Relaxed structures from a DFT study of Zn on Si's site next to interstitial Li in Si (Fd-3m)

They can include metastable forms and reference structures, such as a clean host or a free molecule. Learned potentials proposed many of the starting structures, and made any amorphous part.

A periodic cell (LiSi255Zn, charge -1), relaxed in DD-r2SCAN (8.5% exact exchange):
257
Lattice="-10.8755 10.8755 10.8755 10.8755 -10.8755 10.8755 10.8755 10.8755 -10.8755" pbc="T T T"
Si 8.156 10.851 -8.156
Si 10.801 8.116 -8.116
Si 9.491 6.754 -6.753
Si 10.875 5.417 -5.416
Si 8.142 8.159 -5.431
Si 9.512 4.065 -4.064
Si 14.95 4.079 -4.078
Si 6.79 6.795 -4.073
Si 12.232 6.798 -4.077
Si 9.515 9.516 -4.081
Si 6.797 12.234 -4.083
Si 5.429 2.714 -2.714
Si 10.875 2.711 -2.71
Si 16.312 2.722 -2.722
Si 2.709 5.429 -2.711
Si 8.152 5.436 -2.715
Si 13.591 5.44 -2.719
Si 5.431 8.156 -2.715
Si 10.872 8.158 -2.719
Si 8.155 10.875 -2.721
Si 5.439 13.591 -2.721
Si 4.059 1.36 -1.359
Si 9.513 1.356 -1.355
Si 14.958 1.36 -1.359
Si 6.791 4.078 -1.358
Si 12.234 4.078 -1.358
Si 4.073 6.794 -1.359
Si 9.514 6.797 -1.359
Si 1.356 9.514 -1.358
Si 6.796 9.516 -1.36
Si 4.077 12.235 -1.36
Si 1.358 14.957 -1.359
Zn 21.674 0.075 -0.075
Si 5.429 0.006 -0.005
Si 10.875 0.001 0
Si 16.321 0.001 0
Si 2.717 2.718 0.025
Si 8.153 2.719 0.001
Si 13.596 2.719 -0.001
Si 5.444 5.447 0.004
Si 10.874 5.438 0.001
Si 2.716 8.154 0.001
Si 8.159 8.162 0.001
Si -0.002 10.875 0
Si 5.436 10.875 0
Si 2.716 13.595 -0.002
Li 1.267 -1.268 1.268
Si 4.074 -1.358 1.358
Si 9.514 -1.356 1.356
Si 14.958 -1.358 1.358
Si 20.388 -1.353 1.354
Si 1.352 1.361 1.353
Si 6.793 1.359 1.36
Si 12.236 1.358 1.358
Si 17.689 1.358 1.354
Si 4.082 4.089 1.351
Si 9.513 4.079 1.36
Si 14.955 4.078 1.36
Si 1.356 6.792 1.358
Si 6.801 6.804 1.359
Si 12.233 6.798 1.362
Si -1.36 9.514 1.357
Si 4.076 9.515 1.359
Si 9.516 9.519 1.362
Si 1.355 12.235 1.356
Si 6.796 12.234 1.36
Si -1.36 14.957 1.36
Si 4.076 14.953 1.359
Si 1.356 17.676 1.358
Si 5.432 -2.718 2.718
Si 10.875 -2.712 2.712
Si 16.312 -2.72 2.721
Si 8.155 0.002 2.718
Si 13.596 -0.001 2.718
Si 0.024 2.717 2.719
Si 5.443 2.732 2.716
Si 10.875 2.715 2.714
Si 16.321 2.712 2.711
Si -2.713 5.429 2.711
Si 2.719 5.438 2.721
Si 8.159 5.444 2.721
Si 13.595 5.436 2.718
Si 0 8.154 2.718
Si 5.439 8.159 2.721
Si 10.875 8.159 2.722
Si -2.716 10.875 2.714
Si 2.711 10.875 2.713
Si 8.156 10.877 2.723
Si -0.003 13.595 2.718
Si 5.434 13.595 2.718
Si 2.716 16.317 2.718
Si 2.758 0.073 2.759
Si 4.077 -4.079 4.079
Si 9.516 -4.068 4.068
Si 14.951 -4.078 4.079
Si 1.356 -1.358 4.075
Si 6.796 -1.358 4.077
Si 12.235 -1.358 4.078
Si 17.66 -1.351 4.084
Si -1.361 1.36 4.061
Si 4.12 1.383 4.122
Si 9.515 1.36 4.079
Si 14.956 1.359 4.076
Si 1.35 4.089 4.084
Si 6.801 4.084 4.081
Si 12.233 4.073 4.072
Si -1.36 6.794 4.075
Si 4.077 6.799 4.078
Si 9.515 6.801 4.082
Si -4.074 9.517 4.072
Si 1.357 9.515 4.078
Si 6.797 9.516 4.082
Si -1.361 12.235 4.079
Si 4.066 12.234 4.068
Si 1.357 14.953 4.078
Si 5.436 -5.438 5.438
Si 10.871 -5.423 5.423
Si 16.307 -5.44 5.441
Si 2.716 -2.718 5.434
Si 8.155 -2.717 5.436
Si 13.591 -2.72 5.441
Si -0.007 0.005 5.43
Si 10.874 0 5.438
Si 16.303 -0.003 5.446
Si -2.715 2.714 5.43
Si 2.715 2.732 5.444
Si 8.158 2.722 5.441
Si 13.594 2.715 5.433
Si 0.002 5.447 5.445
Si 5.439 5.443 5.441
Si 10.877 5.431 5.429
Si -2.716 8.156 5.432
Si 2.719 8.159 5.441
Si 8.163 8.165 5.447
Si -0.001 10.875 5.438
Si 5.422 10.879 5.424
Si -2.723 13.591 5.441
Si 2.716 13.595 5.436
Si 5.457 0 5.459
Si 9.519 -6.778 6.778
Si 14.947 -6.8 6.8
Si 6.796 -4.076 6.797
Si 12.233 -4.081 6.798
Si 4.076 -1.358 6.798
Si 9.516 -1.36 6.798
Si 14.946 -1.359 6.803
Si 1.358 1.359 6.794
Si 6.809 1.362 6.811
Si 12.234 1.361 6.798
Si -1.36 4.077 6.793
Si 4.079 4.084 6.802
Si 9.515 4.083 6.799
Si 14.955 4.074 6.792
Si -4.074 6.795 6.791
Si 1.358 6.804 6.803
Si 6.799 6.802 6.801
Si 12.225 6.792 6.787
Si -1.362 9.516 6.798
Si 4.08 9.516 6.798
Si 9.516 9.522 6.816
Si -4.084 12.234 6.799
Si 1.359 12.234 6.798
Si 6.776 12.231 6.778
Si 10.844 -8.142 8.142
Si 13.591 5.432 8.144
Si -5.432 8.16 8.144
Si 8.141 10.906 8.143
Si 8.152 -5.438 8.154
Si 5.434 -2.717 8.157
Si 10.873 -2.722 8.157
Si 2.716 0.002 8.156
Si 8.163 -0.001 8.165
Si 13.588 0 8.161
Si -0.001 2.719 8.154
Si 5.439 2.722 8.16
Si 10.874 2.722 8.157
Si -2.717 5.435 8.154
Si 2.719 5.443 8.161
Si 8.16 5.445 8.162
Si -0.001 8.162 8.161
Si 5.445 8.165 8.165
Si 10.899 8.157 8.159
Si -8.158 10.851 8.158
Si -2.723 10.875 8.157
Si 2.721 10.877 8.158
Si 9.474 -9.475 9.476
Si 6.776 -6.778 9.521
Si 12.228 -6.815 9.518
Si 4.066 -4.068 9.518
Si 9.515 -4.083 9.516
Si 1.355 -1.356 9.516
Si 6.796 -1.36 9.518
Si -1.357 1.356 9.514
Si 4.077 1.36 9.517
Si 9.518 1.362 9.52
Si -4.066 4.065 9.514
Si 1.358 4.078 9.515
Si 6.797 4.083 9.517
Si -6.755 6.754 9.493
Si -1.36 6.797 9.516
Si 4.081 6.801 9.517
Si 9.515 6.815 9.516
Si -4.083 9.516 9.517
Si 1.36 9.519 9.518
Si 6.814 9.522 9.518
Si 8.14 -8.142 10.846
Si -8.118 8.116 10.803
Si 5.422 -5.423 10.873
Si 10.873 -5.447 10.875
Si 2.711 -2.712 10.877
Si 8.156 -2.722 10.875
Si -0.002 0.001 10.877
Si 5.436 0 10.876
Si -2.712 2.711 10.877
Si 2.713 2.715 10.876
Si 8.155 2.722 10.876
Si -5.418 5.417 10.876
Si -0.001 5.438 10.876
Si 5.427 5.43 10.879
Si 10.869 5.445 10.87
Si -2.721 8.158 10.874
Si 2.721 8.158 10.877
Si 8.157 8.157 10.901
Si 9.516 -6.815 12.229
Si 6.796 -4.081 12.235
Si 4.076 -1.358 12.237
Si 1.356 1.358 12.237
Si 6.796 1.361 12.235
Si -1.359 4.078 12.236
Si 4.07 4.073 12.235
Si -4.079 6.798 12.234
Si 1.36 6.798 12.235
Si 6.785 6.792 12.227
Si 5.439 -2.72 13.593
Si 2.716 -0.001 13.598
Si -0.002 2.719 13.598
Si 5.431 2.715 13.596
Si -2.721 5.44 13.593
Si 2.716 5.435 13.596
Si 8.142 5.431 13.592
Si 6.799 -6.8 14.949
Si 4.077 -4.078 14.953
Si 1.356 -1.358 14.96
Si -1.361 1.36 14.96
Si 4.074 1.359 14.958
Si -4.08 4.079 14.952
Si 1.358 4.078 14.957
Si 6.79 4.073 14.956
Si 5.439 -5.44 16.308
Si 2.719 -2.72 16.314
Si -0.002 0.001 16.323
Si 5.444 -0.003 16.304
Si -2.724 2.722 16.314
Si 2.709 2.712 16.322
Si 4.083 -1.351 17.662
Si 1.352 1.358 17.691
Si 1.353 -1.353 20.389

A periodic cell (LiSi255Zn, net moment 1 μB), relaxed in r2SCAN:
257
Lattice="-10.8885 10.8885 10.8885 10.8885 -10.8885 10.8885 10.8885 10.8885 -10.8885" pbc="T T T"
Si 10.82 8.112 -8.112
Si 9.498 6.753 -6.754
Si 10.891 5.419 -5.42
Si 8.153 8.169 -5.436
Si 9.524 4.068 -4.067
Si 14.967 4.084 -4.084
Si 6.798 6.803 -4.077
Si 12.247 6.806 -4.081
Si 4.081 9.527 -4.082
Si 9.527 9.528 -4.085
Si 6.807 12.248 -4.09
Si 5.445 2.725 -2.722
Si 10.89 2.714 -2.713
Si 16.328 2.726 -2.726
Si 2.717 5.44 -2.717
Si 8.166 5.444 -2.72
Si 13.608 5.446 -2.722
Si 5.44 8.167 -2.719
Si 10.886 8.168 -2.722
Si 2.72 10.888 -2.721
Si 8.165 10.889 -2.724
Si 5.445 13.608 -2.725
Si 4.081 1.373 -1.357
Si 9.527 1.357 -1.357
Si 14.973 1.362 -1.361
Si 6.805 4.086 -1.359
Si 12.249 4.083 -1.36
Si 4.081 6.804 -1.36
Si 9.527 6.806 -1.36
Si 1.359 9.525 -1.361
Si 6.805 9.528 -1.362
Si 4.084 12.247 -1.363
Si 1.359 14.969 -1.358
Si 5.443 0.007 -0.003
Si 10.889 0.001 0.001
Si 2.738 2.74 0.018
Si 8.166 2.723 0
Si 13.612 2.723 0
Si 10.888 5.445 0
Si 5.456 5.459 0.001
Si 2.721 8.165 0.001
Si 8.171 8.173 0
Si -0.001 10.887 0.001
Si 5.444 10.888 0
Si 2.722 13.608 -0.002
Li 1.277 -1.278 1.309
Si 1.399 1.361 1.347
Si 17.712 1.356 1.347
Si 4.095 -1.356 1.371
Si 9.529 -1.358 1.358
Si 14.973 -1.36 1.359
Si 6.807 1.363 1.363
Si 12.251 1.362 1.361
Si 4.098 4.104 1.357
Si 9.527 4.084 1.362
Si 14.975 4.082 1.361
Si 1.359 6.803 1.359
Si 6.813 6.815 1.361
Si 12.249 6.806 1.361
Si -1.363 9.525 1.361
Si 4.082 9.527 1.36
Si 9.528 9.531 1.362
Si 1.357 12.248 1.358
Si 6.805 12.248 1.361
Si -1.364 14.97 1.363
Si 4.082 14.966 1.361
Si 1.356 17.682 1.371
Si 5.448 -2.726 2.727
Si 10.89 -2.715 2.715
Si 16.329 -2.724 2.722
Si 8.168 0.001 2.721
Si 13.611 0 2.721
Si 19.064 -0.021 2.708
Si 0.02 2.712 2.709
Si 5.454 2.736 2.72
Si 10.887 2.723 2.722
Si 16.341 2.715 2.713
Si 2.724 5.448 2.722
Si 8.17 5.45 2.722
Si 13.61 5.444 2.722
Si 0 8.165 2.721
Si 5.445 8.168 2.722
Si 10.889 8.168 2.723
Si -2.723 10.889 2.722
Si 2.715 10.887 2.715
Si 8.166 10.889 2.724
Si -0.002 13.608 2.721
Si 5.443 13.609 2.722
Si 2.725 16.328 2.727
Si 2.776 0.068 2.776
Si 4.085 -4.085 4.085
Si 9.528 -4.071 4.072
Si 14.968 -4.084 4.084
Si 1.36 -1.361 4.087
Si 6.81 -1.359 4.085
Si 12.25 -1.36 4.083
Si 17.69 -1.359 4.079
Si -1.356 1.355 4.06
Si 4.135 1.39 4.135
Si 9.529 1.362 4.084
Si 14.976 1.36 4.078
Si 1.358 4.086 4.079
Si 6.812 4.09 4.087
Si 12.25 4.084 4.083
Si -1.361 6.801 4.078
Si 4.083 6.808 4.084
Si 9.527 6.81 4.085
Si -4.084 9.526 4.083
Si 1.36 9.526 4.083
Si 6.803 9.529 4.084
Si -1.362 12.248 4.084
Si 4.071 12.248 4.072
Si 1.358 14.966 4.085
Si 5.445 -5.445 5.446
Si 10.886 -5.427 5.428
Si 16.328 -5.445 5.446
Si 2.723 -2.724 5.443
Si 8.168 -2.721 5.443
Si 13.608 -2.723 5.446
Si -0.005 0.005 5.441
Si 10.889 0 5.444
Si 16.329 -0.002 5.445
Si -2.717 2.717 5.434
Si 8.169 2.723 5.446
Si 13.61 2.72 5.44
Si 0.001 5.447 5.445
Si 5.444 5.448 5.446
Si 10.885 5.445 5.444
Si -2.72 8.166 5.44
Si 2.722 8.168 5.446
Si 8.167 8.171 5.448
Si -5.445 10.892 5.444
Si 0 10.888 5.444
Si 5.426 10.891 5.428
Si -2.723 13.607 5.446
Si 2.72 13.609 5.443
Si 5.469 -0.003 5.469
Si 2.719 2.734 5.452
Si 9.527 -6.779 6.781
Si 14.967 -6.806 6.807
Si 6.803 -4.079 6.804
Si 12.248 -4.084 6.806
Si 4.082 -1.359 6.808
Si 9.529 -1.361 6.806
Si 1.36 1.361 6.804
Si 6.82 1.364 6.821
Si 12.25 1.36 6.805
Si -1.36 4.08 6.798
Si 4.085 4.089 6.811
Si 9.527 4.084 6.807
Si 14.973 4.079 6.8
Si -4.08 6.803 6.8
Si 1.361 6.807 6.806
Si 6.805 6.809 6.807
Si 12.242 6.809 6.805
Si -1.361 9.526 6.805
Si 4.084 9.528 6.806
Si 9.517 9.54 6.812
Si -4.084 12.249 6.807
Si 1.36 12.248 6.806
Si 6.779 12.25 6.781
Si 10.86 -8.138 8.145
Si 8.138 10.916 8.145
Si 8.162 -5.44 8.162
Si 5.442 -2.72 8.167
Si 10.887 -2.724 8.167
Si 2.72 0.002 8.167
Si 8.174 -0.002 8.175
Si -0.001 2.723 8.165
Si 5.444 2.722 8.169
Si 10.888 2.722 8.166
Si -2.72 5.443 8.164
Si 2.721 5.448 8.17
Si 8.163 5.443 8.167
Si 13.601 5.439 8.159
Si -5.439 8.175 8.159
Si 0 8.168 8.167
Si 5.447 8.171 8.171
Si 10.877 8.176 8.178
Si -8.176 10.9 8.178
Si -2.722 10.888 8.166
Si 2.723 10.889 8.167
Si 6.789 -6.789 9.525
Si 12.245 -6.816 9.527
Si 4.074 -4.075 9.527
Si 9.526 -4.085 9.527
Si 1.357 -1.358 9.527
Si 6.805 -1.361 9.529
Si -1.36 1.36 9.525
Si 4.081 1.361 9.528
Si 9.53 1.361 9.532
Si -4.074 4.073 9.523
Si 1.36 4.083 9.526
Si 6.802 4.083 9.529
Si -6.766 6.765 9.5
Si -1.359 6.804 9.526
Si 4.083 6.807 9.528
Si 9.515 6.807 9.532
Si -9.512 9.512 9.512
Si -4.081 9.529 9.53
Si 1.363 9.529 9.528
Si 6.815 9.532 9.527
Si -8.126 8.125 10.849
Zn 10.782 -10.783 10.86
Si 8.155 -8.156 10.857
Si 5.432 -5.433 10.886
Si 10.888 -5.447 10.886
Si 2.716 -2.717 10.889
Si 8.165 -2.724 10.888
Si -0.002 0.001 10.889
Si 5.443 0 10.889
Si -2.718 2.717 10.89
Si 2.715 2.717 10.888
Si 8.165 2.722 10.888
Si -5.428 5.428 10.896
Si 0 5.444 10.888
Si 5.429 5.432 10.89
Si 10.881 5.445 10.885
Si -2.72 8.166 10.887
Si 2.723 8.167 10.889
Si 8.148 8.15 10.907
Si 5.447 10.888 10.886
Si 9.532 -6.824 12.236
Si 6.806 -4.087 12.249
Si 4.082 -1.361 12.25
Si 6.803 1.361 12.25
Si -1.36 4.083 12.249
Si 4.073 4.075 12.25
Si -4.078 6.806 12.249
Si 1.361 6.806 12.248
Si 6.784 6.79 12.246
Si 9.527 9.488 12.235
Si 1.357 1.359 12.251
Si 8.173 -5.453 13.602
Si 5.444 -2.723 13.611
Si 2.72 -0.001 13.612
Si -0.001 2.722 13.613
Si 5.438 2.718 13.611
Si -2.721 5.445 13.61
Si 2.719 5.443 13.611
Si 8.151 5.434 13.609
Si 6.809 -6.809 14.964
Si 4.081 -4.082 14.973
Si 1.356 -1.357 14.973
Si -1.364 1.364 14.974
Si 4.078 1.361 14.973
Si -4.085 4.084 14.968
Si 1.359 4.085 14.972
Si 6.797 4.076 14.975
Si 5.444 -5.445 16.329
Si 2.716 -2.716 16.337
Si -0.004 0.003 16.337
Si -2.727 2.727 16.332
Si 2.717 2.721 16.336
Si 4.079 -1.355 17.694
Si 1.348 1.371 17.7
Si -1.394 1.394 20.351

A periodic cell (LiSi255Zn, charge -1), relaxed in r2SCAN:
257
Lattice="-10.8885 10.8885 10.8885 10.8885 -10.8885 10.8885 10.8885 10.8885 -10.8885" pbc="T T T"
Si 8.166 10.864 -8.166
Si 10.813 8.126 -8.126
Si 9.502 6.762 -6.762
Si 10.888 5.423 -5.423
Si 8.152 8.169 -5.437
Si 9.523 4.07 -4.069
Si 14.968 4.083 -4.083
Si 6.798 6.803 -4.078
Si 12.247 6.806 -4.082
Si 9.527 9.528 -4.086
Si 6.805 12.249 -4.087
Si 5.435 2.717 -2.717
Si 10.888 2.714 -2.714
Si 16.332 2.725 -2.725
Si 2.712 5.436 -2.714
Si 8.162 5.442 -2.718
Si 13.608 5.447 -2.722
Si 5.437 8.166 -2.718
Si 10.885 8.168 -2.722
Si 2.716 10.888 -2.718
Si 8.165 10.888 -2.724
Si 5.445 13.607 -2.724
Si 4.064 1.361 -1.361
Si 9.524 1.358 -1.357
Si 14.975 1.361 -1.36
Si 6.799 4.083 -1.36
Si 12.249 4.083 -1.359
Si 4.078 6.802 -1.36
Si 9.525 6.806 -1.36
Si 1.357 9.525 -1.359
Si 6.804 9.528 -1.362
Si 4.082 12.249 -1.361
Si 1.36 14.975 -1.36
Si 5.435 0.006 -0.005
Si 10.888 0.001 0
Si 16.341 0.001 0
Si 2.72 2.721 0.025
Si 8.162 2.723 0.001
Si 13.613 2.722 -0.001
Si 10.887 5.445 0.001
Si 5.45 5.454 0.004
Si 2.719 8.164 0.001
Si 8.169 8.172 0.001
Si -0.002 10.888 0
Si 5.443 10.888 0
Si 2.72 13.611 -0.002
Li 1.271 -1.271 1.272
Si 4.078 -1.359 1.359
Si 9.526 -1.358 1.358
Si 14.976 -1.359 1.36
Si 20.413 -1.352 1.353
Si 1.351 1.362 1.352
Si 6.801 1.361 1.361
Si 12.25 1.36 1.359
Si 17.71 1.36 1.356
Si 4.087 4.094 1.353
Si 9.525 4.083 1.362
Si 14.973 4.083 1.361
Si 1.358 6.8 1.36
Si 6.809 6.812 1.361
Si 12.247 6.806 1.363
Si -1.361 9.525 1.359
Si 4.081 9.526 1.361
Si 9.527 9.53 1.364
Si 1.356 12.25 1.358
Si 6.804 12.248 1.362
Si -1.362 14.975 1.361
Si 4.081 14.971 1.36
Si 1.358 17.697 1.36
Si 5.439 -2.721 2.721
Si 10.888 -2.715 2.716
Si 16.332 -2.724 2.724
Si 8.164 0.002 2.721
Si 13.612 -0.001 2.721
Si 0.023 2.72 2.722
Si 5.449 2.735 2.72
Si 10.888 2.718 2.718
Si 16.34 2.715 2.715
Si -2.716 5.436 2.714
Si 2.722 5.444 2.724
Si 13.611 5.442 2.721
Si 8.169 5.45 2.724
Si 0 8.164 2.721
Si 5.445 8.168 2.724
Si 10.888 8.168 2.726
Si -2.72 10.888 2.718
Si 2.714 10.888 2.716
Si 8.165 10.89 2.726
Si -0.003 13.611 2.721
Si 5.441 13.611 2.721
Si 2.719 16.337 2.721
Si 2.76 0.074 2.762
Si 4.082 -4.083 4.084
Si 9.527 -4.073 4.073
Si 14.969 -4.083 4.083
Si 1.358 -1.359 4.08
Si 6.805 -1.36 4.082
Si 12.25 -1.36 4.083
Si 17.682 -1.353 4.089
Si -1.363 1.361 4.066
Si 4.125 1.385 4.126
Si 9.526 1.362 4.084
Si 14.974 1.361 4.08
Si 1.351 4.094 4.088
Si 6.809 4.089 4.086
Si 12.247 4.078 4.077
Si -1.362 6.802 4.08
Si 4.081 6.807 4.083
Si 9.526 6.809 4.087
Si -4.079 9.528 4.077
Si 1.359 9.526 4.083
Si 6.805 9.528 4.087
Si -1.363 12.249 4.084
Si 4.071 12.248 4.073
Si 1.359 14.971 4.082
Si 5.443 -5.444 5.445
Si 10.883 -5.43 5.43
Si 16.326 -5.447 5.447
Si 2.719 -2.721 5.44
Si 8.164 -2.721 5.442
Si 13.607 -2.724 5.447
Si -0.007 0.005 5.437
Si 10.887 0 5.445
Si -2.719 2.717 5.437
Si 8.168 2.725 5.447
Si 13.61 2.719 5.439
Si 5.445 5.45 5.447
Si 10.891 5.437 5.436
Si -2.719 8.166 5.439
Si 2.722 8.168 5.447
Si -0.001 10.888 5.445
Si 5.429 10.892 5.43
Si -2.726 13.607 5.447
Si 2.719 13.611 5.442
Si 5.464 0 5.465
Si 16.322 -0.003 5.452
Si 2.718 2.735 5.451
Si 0.002 5.453 5.452
Si 8.172 8.175 5.454
Si 9.53 -6.786 6.787
Si 14.965 -6.808 6.809
Si 6.804 -4.081 6.805
Si 12.248 -4.086 6.806
Si 4.081 -1.36 6.806
Si 9.527 -1.362 6.806
Si 14.963 -1.36 6.811
Si 1.36 1.361 6.802
Si 6.817 1.364 6.819
Si 12.248 1.362 6.806
Si -1.361 4.082 6.801
Si 4.084 4.089 6.81
Si 9.527 4.088 6.807
Si 14.973 4.079 6.8
Si -4.079 6.803 6.8
Si 1.359 6.812 6.811
Si 6.807 6.81 6.809
Si 12.24 6.8 6.795
Si -1.364 9.528 6.806
Si 4.085 9.528 6.806
Si 9.528 9.534 6.824
Si -4.089 12.249 6.807
Si 1.36 12.248 6.806
Si 6.785 12.245 6.787
Si 10.857 -8.152 8.153
Si 8.161 -5.444 8.164
Si 5.44 -2.721 8.166
Si 10.886 -2.725 8.167
Si 2.719 0.002 8.166
Si 8.173 -0.001 8.175
Si -0.001 2.722 8.164
Si 5.445 2.725 8.17
Si 10.887 2.725 8.167
Si -2.72 5.442 8.164
Si 2.722 5.45 8.17
Si 13.607 5.438 8.154
Si 8.17 5.452 8.172
Si -5.439 8.169 8.153
Si -0.001 8.172 8.171
Si 5.452 8.174 8.174
Si 10.912 8.167 8.169
Si -8.168 10.864 8.168
Si -2.726 10.888 8.167
Si 2.724 10.89 8.167
Si 8.151 10.918 8.153
Si 9.488 -9.489 9.489
Si 6.785 -6.786 9.532
Si 12.242 -6.823 9.529
Si 4.071 -4.073 9.529
Si 9.526 -4.088 9.528
Si 1.356 -1.358 9.527
Si 6.804 -1.362 9.529
Si -1.359 1.358 9.526
Si 4.082 1.362 9.528
Si 9.53 1.363 9.531
Si -4.071 4.07 9.525
Si 1.36 4.083 9.526
Si 6.805 4.088 9.529
Si -6.763 6.762 9.504
Si -1.362 6.806 9.527
Si 4.085 6.809 9.528
Si 9.526 6.823 9.528
Si -4.088 9.528 9.528
Si 1.362 9.53 9.529
Si 6.822 9.533 9.53
Zn 10.812 -10.815 10.814
Si -8.128 8.127 10.815
Si 8.151 -8.152 10.859
Si 10.886 -5.453 10.888
Si 5.428 -5.43 10.885
Si 2.714 -2.715 10.89
Si 8.165 -2.726 10.888
Si -0.002 0 10.89
Si 5.443 0 10.889
Si -2.715 2.714 10.889
Si 2.716 2.718 10.889
Si 8.165 2.725 10.889
Si -5.424 5.423 10.889
Si -0.001 5.444 10.889
Si 5.434 5.437 10.892
Si 10.882 5.452 10.883
Si -2.724 8.168 10.887
Si 2.724 8.168 10.89
Si 8.167 8.167 10.914
Si 9.527 -6.823 12.244
Si 6.804 -4.086 12.25
Si 6.804 1.362 12.25
Si 4.075 4.078 12.249
Si -4.084 6.807 12.249
Si 1.361 6.806 12.249
Si 6.793 6.8 12.242
Si 4.081 -1.36 12.251
Si 1.357 1.36 12.252
Si -1.361 4.083 12.25
Si 5.445 -2.724 13.609
Si 2.719 -0.001 13.614
Si -0.002 2.722 13.614
Si 5.437 2.718 13.612
Si -2.724 5.447 13.609
Si 2.719 5.442 13.613
Si 8.152 5.438 13.608
Si 6.807 -6.808 14.967
Si 4.082 -4.083 14.971
Si 1.358 -1.359 14.977
Si -1.362 1.361 14.977
Si 4.079 1.361 14.975
Si -4.085 4.083 14.97
Si 1.359 4.083 14.975
Si 6.798 4.078 14.974
Si 5.446 -5.447 16.328
Si 2.722 -2.723 16.333
Si -0.002 0.001 16.342
Si 5.45 -0.003 16.324
Si -2.727 2.725 16.334
Si 2.713 2.715 16.342
Si 4.087 -1.352 17.683
Si 1.354 1.36 17.712
Si 1.352 -1.352 20.415
